Relaxed structures: monolayer BiOBr on Cu(110)

The learned potential PET-MAD placed the sheet on the contact. DFT then relaxed the sheet and the contact's outer planes.

The sheet on a slab of the contact (Bi12Br12Cu70O12), relaxed in r2SCAN+rVV10:
106
Lattice="3.8985 7.7969 0 -7.7969 7.7969 0 0 0 29.5815" pbc="T T F"
Cu 0 0 7.003
Cu -1.169 2.339 7.003
Cu 1.949 3.899 7.003
Cu -2.339 4.678 7.003
Cu 0.78 6.237 7.003
Cu -3.509 7.017 7.003
Cu -0.39 8.577 7.003
Cu -4.678 9.356 7.003
Cu -1.559 10.916 7.003
Cu -2.729 13.255 7.003
Cu 0.975 1.949 8.142
Cu -0.195 4.288 8.142
Cu -4.483 5.068 8.142
Cu 2.924 5.848 8.142
Cu -1.365 6.627 8.142
Cu -5.653 7.407 8.142
Cu 1.754 8.187 8.142
Cu -2.534 8.966 8.142
Cu 0.585 10.526 8.142
Cu -3.703 11.306 8.142
Cu 0 0 9.45
Cu -1.169 2.339 9.45
Cu 1.949 3.899 9.45
Cu -2.339 4.678 9.45
Cu 0.78 6.237 9.45
Cu -3.509 7.017 9.45
Cu -0.39 8.577 9.45
Cu -4.678 9.356 9.45
Cu -1.559 10.916 9.45
Cu -2.729 13.255 9.45
Cu 0.975 1.949 10.688
Cu -0.195 4.288 10.688
Cu -4.483 5.068 10.688
Cu 2.924 5.848 10.688
Cu -1.365 6.627 10.688
Cu -5.653 7.407 10.688
Cu 1.754 8.187 10.688
Cu -2.534 8.966 10.688
Cu 0.585 10.526 10.688
Cu -3.703 11.306 10.688
Cu 0 0 11.955
Cu -1.169 2.339 11.955
Cu 1.949 3.898 11.955
Cu -2.339 4.678 11.955
Cu 0.78 6.237 11.955
Cu -3.509 7.017 11.955
Cu -0.39 8.577 11.955
Cu -4.678 9.356 11.955
Cu -1.559 10.916 11.955
Cu -2.729 13.255 11.955
Cu -0.186 4.291 13.221
Cu -4.483 5.068 13.218
Cu 2.916 5.845 13.221
Cu -1.381 6.628 13.215
Cu -5.66 7.423 13.223
Cu 1.758 8.198 13.236
Cu -2.534 8.967 13.243
Cu -6.826 9.736 13.237
Cu 0.591 10.509 13.225
Cu -3.687 11.304 13.215
Cu -1.172 2.352 14.424
Cu 1.954 3.909 14.402
Cu -2.345 4.686 14.364
Cu 0.777 6.226 14.398
Cu -3.518 7.017 14.424
Cu -0.387 8.558 14.403
Cu -4.68 9.373 14.4
Cu -1.55 10.916 14.424
Cu -2.723 13.248 14.364
Cu -3.896 15.582 14.424
Br -0.638 3.107 16.843
Br -4.45 7.035 16.843
Br -0.541 7.073 16.8
Br 3.338 7.079 16.845
Br -4.557 10.918 16.8
Br -0.645 10.95 16.846
Bi -2.55 5.098 18.487
Bi 1.351 5.094 18.487
Bi -6.45 8.996 18.489
Bi -2.548 8.992 18.495
Bi 1.353 8.99 18.489
Bi -2.546 12.888 18.487
O -0.599 1.196 19.726
O -2.553 3.149 19.72
O 1.346 3.146 19.717
O -4.497 5.094 19.714
O -0.594 5.095 19.711
O -6.442 7.04 19.72
O -2.543 7.044 19.719
O 1.355 7.042 19.717
O -4.495 8.993 19.721
O -0.601 8.993 19.721
O -2.553 10.942 19.719
O -4.502 12.89 19.712
Bi -0.6 3.146 20.982
Bi -4.5 7.044 20.983
Bi -0.597 7.044 20.982
Bi 3.301 7.043 20.982
Bi -4.498 10.942 20.983
Bi -0.596 10.942 20.983
Br -2.547 5.095 22.56
Br 1.35 5.094 22.56
Br -6.447 8.993 22.56
Br -2.549 8.992 22.56
Br 1.348 8.991 22.56
Br -2.55 12.89 22.56

The sheet on a slab of the contact (Bi12Br12Cu80O12), relaxed in r2SCAN+rVV10:
116
Lattice="3.8985 7.7969 0 -7.7969 7.7969 0 0 0 30.8564" pbc="T T F"
Cu 0.975 1.949 7.042
Cu -0.195 4.288 7.042
Cu -4.483 5.068 7.042
Cu 2.924 5.848 7.042
Cu -1.365 6.627 7.042
Cu -5.653 7.407 7.042
Cu 1.754 8.187 7.042
Cu -2.534 8.966 7.042
Cu 0.585 10.526 7.042
Cu -3.703 11.306 7.042
Cu 0 0 8.182
Cu -1.169 2.339 8.182
Cu 1.949 3.899 8.182
Cu -2.339 4.678 8.182
Cu 0.78 6.237 8.182
Cu -3.509 7.017 8.182
Cu -0.39 8.577 8.182
Cu -4.678 9.356 8.182
Cu -1.559 10.916 8.182
Cu -2.729 13.255 8.182
Cu 0.975 1.949 9.478
Cu -0.195 4.288 9.478
Cu -4.483 5.068 9.478
Cu 2.924 5.848 9.478
Cu -1.365 6.627 9.478
Cu -5.653 7.407 9.478
Cu 1.754 8.187 9.478
Cu -2.534 8.966 9.478
Cu 0.585 10.526 9.478
Cu -3.703 11.306 9.478
Cu 0 0 10.725
Cu -1.169 2.339 10.725
Cu 1.949 3.899 10.725
Cu -2.339 4.678 10.725
Cu 0.78 6.237 10.725
Cu -3.509 7.017 10.725
Cu -0.39 8.577 10.725
Cu -4.678 9.356 10.725
Cu -1.559 10.916 10.725
Cu -2.729 13.255 10.725
Cu 0.975 1.949 11.975
Cu -0.195 4.288 11.975
Cu -4.483 5.068 11.975
Cu 2.924 5.848 11.975
Cu -1.365 6.627 11.975
Cu -5.653 7.407 11.975
Cu 1.754 8.187 11.975
Cu -2.534 8.966 11.975
Cu 0.585 10.526 11.975
Cu -3.703 11.306 11.975
Cu 0 0 13.232
Cu -1.169 2.339 13.232
Cu 1.949 3.898 13.232
Cu -2.339 4.678 13.232
Cu 0.78 6.237 13.232
Cu -3.509 7.017 13.232
Cu -0.39 8.577 13.232
Cu -4.678 9.356 13.232
Cu -1.559 10.916 13.232
Cu -2.729 13.255 13.232
Cu 0.973 1.949 14.519
Cu -0.179 4.288 14.492
Cu -4.474 5.068 14.502
Cu 2.923 5.847 14.499
Cu -1.375 6.626 14.502
Cu -5.67 7.407 14.492
Cu 1.748 8.202 14.502
Cu -2.532 8.974 14.514
Cu 0.581 10.517 14.513
Cu -3.698 11.289 14.502
Cu 0.784 6.23 15.636
Cu -2.735 13.261 15.636
Cu -1.171 2.36 15.672
Cu -2.334 4.692 15.674
Cu -3.517 7.002 15.675
Cu 3.886 7.794 15.692
Cu -0.39 8.563 15.689
Cu -4.679 9.335 15.671
Cu -1.562 10.928 15.689
Cu -5.838 11.697 15.692
Br -1.038 3.857 18.017
Br -4.805 7.822 18.017
Br -0.934 7.826 18.077
Br 2.971 7.781 18.079
Br -4.915 11.696 18.079
Br -1.011 11.652 18.078
Bi -2.922 5.841 19.728
Bi 0.979 5.836 19.726
Bi -6.82 9.739 19.735
Bi -2.918 9.736 19.729
Bi 0.974 9.742 19.729
Bi -2.923 13.642 19.726
O -4.866 5.843 20.944
O -0.977 5.838 20.944
O -4.87 13.637 20.946
O -0.971 1.942 20.956
O -2.926 3.893 20.951
O 0.971 3.89 20.953
O -6.814 7.791 20.953
O -2.917 7.788 20.952
O 0.981 7.785 20.954
O -4.872 9.738 20.956
O -0.972 9.739 20.962
O -2.926 11.693 20.953
Bi -0.974 3.89 22.217
Bi -4.871 7.79 22.217
Bi -0.971 7.788 22.215
Bi 2.922 7.789 22.216
Bi -4.868 11.687 22.215
Bi -0.974 11.688 22.215
Br -2.919 5.842 23.79
Br 0.979 5.84 23.788
Br -6.818 9.741 23.788
Br -2.92 9.742 23.789
Br 0.98 9.74 23.789
Br -2.92 13.64 23.788
